Relaxed structures from a DFT study of W on Si's site in SiGe (F-43m)

They can include metastable forms and reference structures, such as a clean host or a free molecule. Learned potentials proposed many of the starting structures, and made any amorphous part.

A periodic cell (Ge108Si107W, charge -1, net moment 1 μB), relaxed in HSE06:
216
Lattice="-0.0001 0 -16.6403 16.6402 0 0.0001 0 -16.6402 0" pbc="T T T"
Ge 2.756 -13.83 -16.603
Ge 5.564 -0.038 -16.603
Si 12.48 -15.254 -15.253
Si 9.704 -12.484 -15.257
Si 15.25 -12.478 -15.252
Si 1.386 -9.71 -15.255
Si 6.932 -9.709 -15.258
Si 12.479 -9.706 -15.253
Si 4.16 -6.933 -15.254
Si 9.707 -6.933 -15.253
Si 15.254 -6.935 -15.253
Si 1.388 -4.158 -15.258
Si 6.935 -4.157 -15.255
Si 12.482 -4.161 -15.253
Si 9.711 -1.389 -15.252
Si 15.256 -1.383 -15.257
Si 6.953 -15.269 -15.242
Si 1.367 -15.239 -15.242
Si 4.166 -12.466 -15.239
Si 4.154 -1.402 -15.239
Ge 2.767 -16.635 -13.873
Ge 8.34 -16.637 -13.852
Ge 5.553 -13.872 -13.873
Ge 11.093 -13.866 -13.866
Ge 16.62 -13.87 -13.852
Ge 2.779 -11.084 -13.857
Ge 8.318 -11.096 -13.869
Ge 13.865 -11.092 -13.866
Ge 0.001 -8.322 -13.867
Ge 5.548 -8.321 -13.868
Ge 11.092 -8.32 -13.866
Ge 2.772 -5.546 -13.868
Ge 8.319 -5.545 -13.867
Ge 13.869 -5.547 -13.866
Ge 0.002 -2.771 -13.869
Ge 5.542 -2.783 -13.857
Ge 11.096 -2.774 -13.866
Ge 13.867 -0.001 -13.866
Si 4.16 -15.254 -12.486
Si 9.719 -15.254 -12.469
Si 15.242 -15.253 -12.469
Si 1.386 -12.482 -12.483
Si 6.932 -12.485 -12.483
Si 12.479 -12.48 -12.479
Si 4.161 -9.7 -12.473
Si 9.705 -9.708 -12.482
Si 15.254 -9.707 -12.48
Si 1.387 -6.933 -12.481
Si 6.933 -6.934 -12.481
Si 12.48 -6.934 -12.48
Si 4.16 -4.167 -12.473
Si 9.706 -4.16 -12.48
Si 15.256 -4.159 -12.482
Si 1.388 -1.382 -12.483
Si 6.935 -1.385 -12.483
Si 12.482 -1.387 -12.479
Ge 2.775 -13.868 -11.096
Ge 8.321 -13.867 -11.092
Ge 13.861 -13.866 -11.088
Ge 0.001 -11.094 -11.095
Ge 5.548 -11.095 -11.094
Ge 11.092 -11.093 -11.093
Ge 2.773 -8.317 -11.09
Ge 8.32 -8.321 -11.094
Ge 13.867 -8.32 -11.094
Ge 5.547 -5.55 -11.09
Ge 0.001 -5.546 -11.094
Ge 11.093 -5.547 -11.094
Ge 2.772 -2.772 -11.094
Ge 8.319 -2.773 -11.095
Ge 13.869 -2.774 -11.093
Ge -0.001 0 -11.093
Ge 5.546 0.001 -11.096
Ge 11.099 -0.001 -11.088
Si 1.387 -15.254 -9.707
Si 6.933 -15.254 -9.707
Si 12.48 -15.254 -9.707
Si 4.16 -12.481 -9.707
Si 9.707 -12.48 -9.706
Si 15.254 -12.48 -9.708
Si 1.387 -9.707 -9.707
Si 6.934 -9.707 -9.707
Si 12.48 -9.707 -9.707
Si 4.16 -6.933 -9.707
Si 9.706 -6.934 -9.707
Si 15.254 -6.934 -9.707
Si 1.387 -4.16 -9.707
Si 6.933 -4.159 -9.707
Si 12.48 -4.16 -9.707
Si 4.16 -1.386 -9.707
Si 9.707 -1.387 -9.708
Si 15.254 -1.387 -9.706
Ge -0.001 -13.867 -8.321
Ge 5.546 -13.868 -8.317
Ge 11.1 -13.866 -8.325
Ge 2.772 -11.095 -8.32
Ge 8.319 -11.094 -8.319
Ge 13.869 -11.093 -8.32
Ge 0.001 -8.321 -8.32
Ge 5.547 -8.317 -8.324
Ge 11.093 -8.32 -8.32
Ge 2.773 -5.55 -8.324
Ge 8.32 -5.546 -8.32
Ge 13.867 -5.547 -8.32
Ge 0.001 -2.773 -8.319
Ge 5.548 -2.772 -8.319
Ge 11.092 -2.774 -8.32
Ge 2.775 0.001 -8.318
Ge 8.321 0 -8.321
Ge 13.861 -0.001 -8.325
Si 4.16 -15.254 -6.927
Si 9.719 -15.253 -6.945
Si 15.242 -15.254 -6.944
Si 1.388 -12.485 -6.931
Si 6.935 -12.482 -6.93
Si 12.482 -12.48 -6.934
Si 4.16 -9.7 -6.941
Si 9.706 -9.707 -6.933
Si 15.256 -9.708 -6.932
Si 1.387 -6.934 -6.933
Si 6.934 -6.933 -6.933
Si 12.48 -6.934 -6.933
Si 4.161 -4.168 -6.941
Si 9.705 -4.159 -6.932
Si 15.254 -4.16 -6.933
Si 1.386 -1.385 -6.931
Si 6.932 -1.382 -6.931
Si 12.479 -1.387 -6.934
Ge 16.621 -16.637 -5.561
Ge 8.34 -13.871 -5.561
Ge 5.542 -11.084 -5.556
Ge 2.779 -2.783 -5.557
Ge 5.553 -16.635 -5.541
Ge 2.767 -13.872 -5.541
Ge 13.867 -13.866 -5.547
Ge 0.002 -11.096 -5.545
Ge 11.096 -11.093 -5.548
Ge 2.772 -8.321 -5.546
Ge 8.319 -8.322 -5.546
Ge 13.869 -8.32 -5.547
Ge 0.001 -5.545 -5.546
Ge 5.548 -5.546 -5.546
Ge 11.092 -5.547 -5.547
Ge 8.318 -2.771 -5.545
Ge 13.865 -2.774 -5.548
Ge 11.093 -0.001 -5.547
Si 1.368 -15.269 -4.172
Si 12.48 -15.254 -4.161
Si 6.953 -15.239 -4.172
Si 4.154 -12.466 -4.175
Si 9.71 -12.478 -4.162
Si 15.257 -12.484 -4.157
Si 1.389 -9.709 -4.155
Si 6.935 -9.71 -4.159
Si 12.482 -9.706 -4.161
Si 4.16 -6.934 -4.159
Si 9.707 -6.934 -4.16
Si 15.254 -6.933 -4.16
Si 1.386 -4.157 -4.159
Si 6.932 -4.158 -4.155
Si 12.479 -4.161 -4.161
Si 4.166 -1.401 -4.175
Si 9.704 -1.383 -4.156
Si 15.25 -1.389 -4.162
Ge 0.003 -13.868 -2.773
Ge 11.093 -13.867 -2.773
Ge 5.564 -13.83 -2.81
Ge 2.767 -11.1 -2.768
Ge 8.34 -11.079 -2.77
Ge 13.867 -11.093 -2.775
Ge -0.001 -8.319 -2.774
Ge 5.546 -8.323 -2.772
Ge 11.1 -8.315 -2.774
Ge 13.861 -5.552 -2.774
Ge 2.775 -5.544 -2.772
Ge 8.322 -5.548 -2.774
Ge 5.553 -2.767 -2.768
Ge 11.094 -2.774 -2.775
Ge 16.62 -2.788 -2.77
Ge 2.756 -0.037 -2.81
Ge 8.318 0.001 -2.773
Ge 13.867 0 -2.773
W 4.16 -15.254 -1.387
Si 9.706 -15.254 -1.386
Si 15.255 -15.254 -1.387
Si 1.368 -12.468 -1.372
Si 6.953 -12.468 -1.401
Si 12.48 -12.479 -1.387
Si 4.16 -9.713 -1.387
Si 9.719 -9.696 -1.387
Si 15.242 -9.696 -1.386
Si 1.387 -6.933 -1.387
Si 6.933 -6.933 -1.387
Si 12.481 -6.933 -1.386
Si 4.16 -4.154 -1.387
Si 9.719 -4.171 -1.386
Si 15.242 -4.171 -1.387
Si 1.367 -1.399 -1.401
Si 6.953 -1.399 -1.372
Si 12.48 -1.388 -1.387
Ge 8.318 -13.868 -0.001
Ge 13.867 -13.867 0
Ge 5.553 -11.1 -0.005
Ge 11.094 -11.093 0.002
Ge 16.621 -11.079 -0.003
Ge 2.775 -8.323 -0.001
Ge 8.321 -8.319 0.001
Ge 13.861 -8.315 0.001
Ge 11.1 -5.552 0.001
Ge -0.001 -5.548 0.001
Ge 5.546 -5.544 -0.001
Ge 2.767 -2.768 -0.005
Ge 8.34 -2.788 -0.004
Ge 13.867 -2.774 0.001
Ge 0.002 0.001 -0.001
Ge 11.094 0 0

A periodic cell (Ge108Si107W, net moment 2 μB), relaxed in HSE06:
216
Lattice="-0.0001 0 -16.6403 16.6402 0 0.0001 0 -16.6402 0" pbc="T T T"
Ge 16.59 -16.59 -16.59
Ge 2.822 -2.822 -16.591
Si 6.935 -15.253 -15.253
Si 12.478 -15.253 -15.253
Si 4.16 -12.479 -15.253
Si 9.707 -12.479 -15.253
Si 15.253 -12.478 -15.253
Si 1.387 -9.707 -15.253
Si 6.934 -9.707 -15.253
Si 12.479 -9.707 -15.253
Si 4.16 -6.935 -15.253
Si 9.707 -6.934 -15.253
Si 15.253 -6.935 -15.253
Si 6.935 -4.16 -15.253
Si 12.479 -4.16 -15.253
Si 9.707 -1.387 -15.253
Si 1.39 -15.233 -15.234
Si 1.383 -4.18 -15.234
Si 4.18 -1.383 -15.234
Si 15.233 -1.39 -15.234
Ge -0.001 -13.852 -13.852
Ge 5.546 -13.867 -13.867
Ge 11.093 -13.866 -13.866
Ge 2.774 -11.092 -13.866
Ge 8.32 -11.093 -13.866
Ge 13.866 -11.093 -13.866
Ge -0.001 -8.321 -13.866
Ge 5.548 -8.32 -13.866
Ge 11.093 -8.32 -13.866
Ge 2.774 -5.561 -13.852
Ge 8.32 -5.548 -13.866
Ge 13.867 -5.546 -13.867
Ge -0.001 -2.773 -13.864
Ge 5.561 -2.774 -13.852
Ge 11.092 -2.774 -13.866
Ge 2.773 0 -13.864
Ge 8.321 0.001 -13.866
Ge 13.852 0.001 -13.852
Si 4.16 -15.253 -12.479
Si 9.707 -15.252 -12.479
Si 15.253 -15.253 -12.478
Si 1.389 -12.471 -12.471
Si 6.933 -12.48 -12.481
Si 12.48 -12.48 -12.48
Si 4.161 -9.707 -12.48
Si 9.707 -9.707 -12.48
Si 15.252 -9.707 -12.479
Si 1.384 -6.942 -12.472
Si 6.934 -6.934 -12.48
Si 12.48 -6.933 -12.481
Si 4.16 -4.16 -12.478
Si 9.707 -4.161 -12.48
Si 15.253 -4.16 -12.479
Si 1.386 -1.387 -12.479
Si 6.942 -1.385 -12.472
Si 12.471 -1.389 -12.471
Ge 2.774 -13.866 -11.092
Ge 8.32 -13.866 -11.094
Ge 13.866 -13.866 -11.093
Ge -0.002 -11.09 -11.09
Ge 5.547 -11.094 -11.094
Ge 11.093 -11.093 -11.093
Ge 2.775 -8.324 -11.09
Ge 8.32 -8.32 -11.093
Ge 13.866 -8.32 -11.094
Ge -0.001 -5.548 -11.092
Ge 5.548 -5.548 -11.093
Ge 11.093 -5.547 -11.094
Ge 2.773 -2.773 -11.093
Ge 8.324 -2.775 -11.09
Ge 13.866 -2.774 -11.092
Ge 0 0 -11.093
Ge 5.548 0.001 -11.092
Ge 11.089 0.002 -11.09
Si 1.387 -15.253 -9.707
Si 6.934 -15.253 -9.707
Si 12.479 -15.252 -9.707
Si 4.161 -12.479 -9.707
Si 9.707 -12.48 -9.707
Si 15.252 -12.479 -9.707
Si 1.387 -9.707 -9.707
Si 6.934 -9.707 -9.707
Si 12.48 -9.707 -9.707
Si 4.161 -6.934 -9.707
Si 9.707 -6.934 -9.707
Si 15.252 -6.934 -9.707
Si 1.387 -4.161 -9.707
Si 6.934 -4.161 -9.707
Si 12.479 -4.161 -9.707
Si 4.161 -1.387 -9.707
Si 9.707 -1.387 -9.707
Si 15.253 -1.387 -9.707
Ge -0.001 -13.866 -8.322
Ge 5.548 -13.866 -8.321
Ge 11.093 -13.866 -8.32
Ge 2.775 -11.09 -8.324
Ge 8.32 -11.093 -8.32
Ge 13.866 -11.094 -8.32
Ge -0.002 -8.324 -8.324
Ge 5.547 -8.32 -8.32
Ge 11.093 -8.32 -8.32
Ge 2.774 -5.548 -8.322
Ge 8.32 -5.547 -8.32
Ge 13.866 -5.548 -8.321
Ge 0 -2.774 -8.321
Ge 5.548 -2.774 -8.322
Ge 11.09 -2.775 -8.324
Ge 2.773 0 -8.321
Ge 8.324 0.002 -8.324
Ge 13.866 0.001 -8.322
Si 4.161 -15.253 -6.936
Si 9.707 -15.252 -6.934
Si 15.253 -15.253 -6.935
Si 1.385 -12.471 -6.942
Si 6.934 -12.48 -6.934
Si 12.48 -12.48 -6.933
Si 4.161 -9.707 -6.934
Si 9.707 -9.707 -6.934
Si 15.252 -9.707 -6.934
Si 1.389 -6.942 -6.942
Si 6.933 -6.933 -6.933
Si 12.48 -6.934 -6.934
Si 4.16 -4.16 -6.935
Si 9.707 -4.161 -6.934
Si 15.253 -4.161 -6.935
Si 1.386 -1.387 -6.935
Si 6.942 -1.389 -6.942
Si 12.471 -1.385 -6.942
Ge 2.774 -13.852 -5.562
Ge -0.001 -5.561 -5.562
Ge 2.773 -2.773 -5.55
Ge 13.852 -2.774 -5.561
Ge 0 0 -5.55
Ge 5.561 0.001 -5.562
Ge 8.32 -13.866 -5.548
Ge 13.867 -13.867 -5.546
Ge -0.001 -11.092 -5.548
Ge 5.548 -11.093 -5.548
Ge 11.094 -11.094 -5.548
Ge 2.774 -8.321 -5.548
Ge 8.32 -8.32 -5.548
Ge 13.866 -8.321 -5.548
Ge 5.546 -5.546 -5.546
Ge 11.093 -5.548 -5.548
Ge 8.321 -2.774 -5.548
Ge 11.092 0.001 -5.548
Si 6.935 -15.253 -4.161
Si 12.479 -15.253 -4.16
Si 1.384 -15.233 -4.18
Si 4.161 -12.478 -4.161
Si 9.707 -12.479 -4.161
Si 15.253 -12.479 -4.16
Si 1.387 -9.707 -4.161
Si 6.934 -9.707 -4.161
Si 12.479 -9.707 -4.161
Si 4.16 -6.935 -4.161
Si 9.707 -6.934 -4.161
Si 15.253 -6.935 -4.161
Si 1.39 -4.18 -4.18
Si 6.935 -4.16 -4.161
Si 12.478 -4.161 -4.161
Si 4.18 -1.39 -4.18
Si 9.707 -1.387 -4.161
Si 15.233 -1.384 -4.18
Ge 2.823 -16.59 -2.823
Ge 0 -13.863 -2.774
Ge 5.561 -13.852 -2.774
Ge 11.092 -13.866 -2.774
Ge 2.774 -11.092 -2.774
Ge 8.324 -11.09 -2.775
Ge 13.866 -11.092 -2.774
Ge 0 -8.321 -2.774
Ge 5.548 -8.321 -2.774
Ge 11.09 -8.324 -2.775
Ge 2.774 -5.55 -2.774
Ge 13.852 -5.561 -2.774
Ge 8.321 -5.548 -2.774
Ge 5.55 -2.773 -2.774
Ge 11.092 -2.774 -2.774
Ge 16.59 -2.823 -2.823
Ge 8.321 0 -2.774
Ge 13.863 0 -2.774
Si 9.707 -15.253 -1.387
Si 4.18 -15.233 -1.384
Si 15.233 -15.233 -1.39
Si 1.387 -12.478 -1.387
Si 6.942 -12.471 -1.385
Si 12.471 -12.471 -1.389
Si 4.161 -9.707 -1.387
Si 9.707 -9.707 -1.387
Si 15.253 -9.707 -1.387
Si 1.387 -6.935 -1.387
Si 6.942 -6.942 -1.389
Si 12.471 -6.942 -1.385
Si 4.18 -4.18 -1.39
Si 9.707 -4.161 -1.387
Si 15.233 -4.18 -1.384
W 1.386 -1.386 -1.387
Si 6.935 -1.387 -1.387
Si 12.478 -1.387 -1.387
Ge 2.774 -13.863 0
Ge 8.321 -13.866 0.001
Ge 13.852 -13.852 0.001
Ge 0 -11.092 0
Ge 5.548 -11.092 0.001
Ge 11.09 -11.09 0.002
Ge 2.773 -8.321 0
Ge 8.324 -8.324 0.001
Ge 13.866 -8.321 0.001
Ge 0 -5.55 0
Ge 5.561 -5.561 0.001
Ge 11.092 -5.548 0.001
Ge 8.321 -2.773 0
Ge 13.863 -2.773 0
Ge 5.55 0 0
Ge 11.092 0 0

A periodic cell (Ge108Si107W, charge -1, net moment 1 μB), relaxed in HSE06:
216
Lattice="-0.0001 0 -16.6403 16.6402 0 0.0001 0 -16.6402 0" pbc="T T T"
Ge 16.603 -16.623 -16.603
Ge 2.81 -2.791 -16.603
Si 6.931 -15.255 -15.258
Si 12.483 -15.252 -15.255
Si 4.157 -12.483 -15.257
Si 9.708 -12.48 -15.253
Si 15.252 -12.477 -15.252
Si 1.387 -9.707 -15.253
Si 6.934 -9.708 -15.253
Si 12.479 -9.705 -15.253
Si 4.162 -6.937 -15.252
Si 9.706 -6.933 -15.253
Si 15.257 -6.931 -15.257
Si 6.931 -4.161 -15.255
Si 12.482 -4.158 -15.258
Si 9.707 -1.387 -15.254
Si 1.372 -15.234 -15.242
Si 1.402 -4.179 -15.242
Si 4.175 -1.381 -15.239
Si 15.239 -1.392 -15.239
Ge 2.768 -16.634 -13.873
Ge 5.545 -13.869 -13.869
Ge 11.095 -13.868 -13.868
Ge 0.004 -13.847 -13.852
Ge 2.775 -11.093 -13.866
Ge 8.32 -11.095 -13.866
Ge 13.866 -11.091 -13.866
Ge -0.001 -8.32 -13.866
Ge 5.548 -8.322 -13.866
Ge 11.093 -8.318 -13.866
Ge 2.77 -5.567 -13.852
Ge 8.319 -5.545 -13.868
Ge 13.869 -5.545 -13.869
Ge 0.005 -2.779 -13.873
Ge 5.557 -2.768 -13.857
Ge 11.094 -2.775 -13.868
Ge 8.32 0.001 -13.868
Ge 13.857 -0.005 -13.857
Si 4.155 -15.255 -12.483
Si 9.707 -15.254 -12.481
Si 15.255 -15.252 -12.483
Si 1.386 -12.468 -12.469
Si 6.932 -12.482 -12.482
Si 12.481 -12.481 -12.481
Si 4.161 -9.708 -12.479
Si 9.707 -9.707 -12.48
Si 15.253 -9.705 -12.479
Si 1.387 -6.945 -12.469
Si 6.933 -6.933 -12.481
Si 12.482 -6.931 -12.482
Si 4.159 -4.161 -12.483
Si 9.707 -4.16 -12.481
Si 15.258 -4.158 -12.483
Si 1.387 -1.387 -12.487
Si 6.941 -1.386 -12.473
Si 12.473 -1.387 -12.473
Ge 2.774 -13.866 -11.093
Ge 8.319 -13.867 -11.094
Ge 13.868 -13.868 -11.095
Ge -0.001 -11.088 -11.088
Ge 5.547 -11.095 -11.093
Ge 11.094 -11.094 -11.094
Ge 2.774 -8.326 -11.088
Ge 8.32 -8.32 -11.094
Ge 13.866 -8.318 -11.093
Ge 0 -5.548 -11.093
Ge 5.546 -5.545 -11.095
Ge 11.094 -5.546 -11.094
Ge 2.772 -2.772 -11.096
Ge 8.324 -2.774 -11.09
Ge 13.868 -2.775 -11.094
Ge 0.001 -0.001 -11.096
Ge 5.546 0.001 -11.094
Ge 11.09 0 -11.09
Si 1.387 -15.254 -9.707
Si 6.933 -15.254 -9.707
Si 12.481 -15.254 -9.707
Si 4.16 -12.48 -9.706
Si 9.707 -12.481 -9.707
Si 15.253 -12.48 -9.708
Si 1.387 -9.707 -9.707
Si 6.933 -9.707 -9.707
Si 12.48 -9.707 -9.707
Si 4.16 -6.933 -9.708
Si 9.707 -6.933 -9.707
Si 15.253 -6.933 -9.706
Si 1.387 -4.159 -9.707
Si 6.933 -4.16 -9.707
Si 12.481 -4.16 -9.707
Si 4.159 -1.387 -9.707
Si 9.707 -1.387 -9.707
Si 15.254 -1.387 -9.707
Ge 0 -13.866 -8.321
Ge 5.546 -13.868 -8.319
Ge 11.094 -13.867 -8.319
Ge 2.774 -11.088 -8.325
Ge 8.32 -11.094 -8.32
Ge 13.866 -11.095 -8.32
Ge -0.001 -8.326 -8.325
Ge 5.547 -8.318 -8.32
Ge 11.094 -8.32 -8.32
Ge 2.774 -5.548 -8.321
Ge 8.319 -5.546 -8.32
Ge 13.868 -5.545 -8.319
Ge 0.001 -2.772 -8.318
Ge 5.546 -2.775 -8.32
Ge 11.09 -2.774 -8.324
Ge 2.772 -0.001 -8.318
Ge 8.324 0 -8.324
Ge 13.868 0.001 -8.32
Si 4.159 -15.252 -6.931
Si 9.707 -15.254 -6.933
Si 15.258 -15.255 -6.931
Si 1.387 -12.468 -6.945
Si 6.933 -12.481 -6.933
Si 12.482 -12.482 -6.932
Si 4.161 -9.705 -6.934
Si 9.707 -9.707 -6.933
Si 15.253 -9.708 -6.934
Si 1.386 -6.945 -6.945
Si 6.932 -6.931 -6.932
Si 12.481 -6.933 -6.933
Si 4.155 -4.158 -6.931
Si 9.707 -4.16 -6.933
Si 15.255 -4.161 -6.931
Si 1.387 -1.387 -6.927
Si 6.941 -1.387 -6.941
Si 12.473 -1.386 -6.941
Ge 2.77 -13.847 -5.561
Ge 0.004 -5.567 -5.561
Ge 13.857 -2.768 -5.557
Ge 5.557 -0.005 -5.557
Ge 0.005 -16.634 -5.541
Ge 8.319 -13.868 -5.546
Ge 13.869 -13.869 -5.545
Ge -0.001 -11.093 -5.547
Ge 5.548 -11.091 -5.548
Ge 11.093 -11.095 -5.547
Ge 2.775 -8.32 -5.547
Ge 8.32 -8.318 -5.547
Ge 13.866 -8.322 -5.548
Ge 5.545 -5.545 -5.545
Ge 11.095 -5.545 -5.546
Ge 2.768 -2.779 -5.541
Ge 8.32 -2.775 -5.546
Ge 11.094 0.001 -5.546
Si 6.931 -15.252 -4.159
Si 12.483 -15.255 -4.155
Si 1.402 -15.234 -4.172
Si 4.162 -12.477 -4.162
Si 9.706 -12.48 -4.16
Si 15.257 -12.483 -4.157
Si 1.387 -9.707 -4.161
Si 6.934 -9.705 -4.161
Si 12.479 -9.708 -4.161
Si 4.157 -6.931 -4.157
Si 9.708 -6.933 -4.16
Si 15.252 -6.937 -4.162
Si 1.372 -4.179 -4.172
Si 6.931 -4.158 -4.155
Si 12.483 -4.161 -4.159
Si 4.175 -1.392 -4.175
Si 9.707 -1.387 -4.159
Si 15.239 -1.381 -4.175
Ge 2.81 -16.623 -2.81
Ge 13.873 -16.634 -2.768
Ge 0.001 -13.869 -2.773
Ge 11.093 -13.866 -2.774
Ge 5.561 -13.847 -2.77
Ge 2.773 -11.093 -2.773
Ge 8.325 -11.088 -2.774
Ge 13.866 -11.094 -2.775
Ge 0 -8.32 -2.773
Ge 5.547 -8.32 -2.775
Ge 11.088 -8.326 -2.774
Ge 13.852 -5.567 -2.77
Ge 2.773 -5.544 -2.773
Ge 8.321 -5.548 -2.774
Ge 5.541 -2.779 -2.768
Ge 11.096 -2.772 -2.772
Ge 16.603 -2.791 -2.81
Ge 8.318 -0.001 -2.772
Si 9.707 -15.254 -1.387
Si 4.172 -15.234 -1.402
Si 15.242 -15.234 -1.372
Si 1.387 -12.482 -1.387
Si 6.945 -12.469 -1.387
Si 12.469 -12.468 -1.386
Si 4.161 -9.707 -1.387
Si 9.707 -9.707 -1.387
Si 15.253 -9.707 -1.387
Si 1.387 -6.932 -1.387
Si 6.945 -6.945 -1.386
Si 12.469 -6.945 -1.387
Si 4.172 -4.179 -1.372
Si 9.707 -4.159 -1.387
Si 15.242 -4.179 -1.401
W 1.387 -1.387 -1.387
Si 6.927 -1.387 -1.387
Si 12.486 -1.387 -1.387
Ge 5.541 -16.634 -0.005
Ge 2.773 -13.869 -0.001
Ge 8.321 -13.866 0
Ge 13.852 -13.847 -0.004
Ge 0 -11.093 0
Ge 5.547 -11.094 0.001
Ge 11.088 -11.088 0.001
Ge 2.773 -8.32 0
Ge 8.325 -8.326 0.001
Ge 13.866 -8.32 0.001
Ge 5.561 -5.567 -0.004
Ge 0.001 -5.544 -0.001
Ge 11.093 -5.548 0
Ge 8.318 -2.772 -0.001
Ge 13.873 -2.779 -0.005
Ge 11.096 -0.001 -0.001
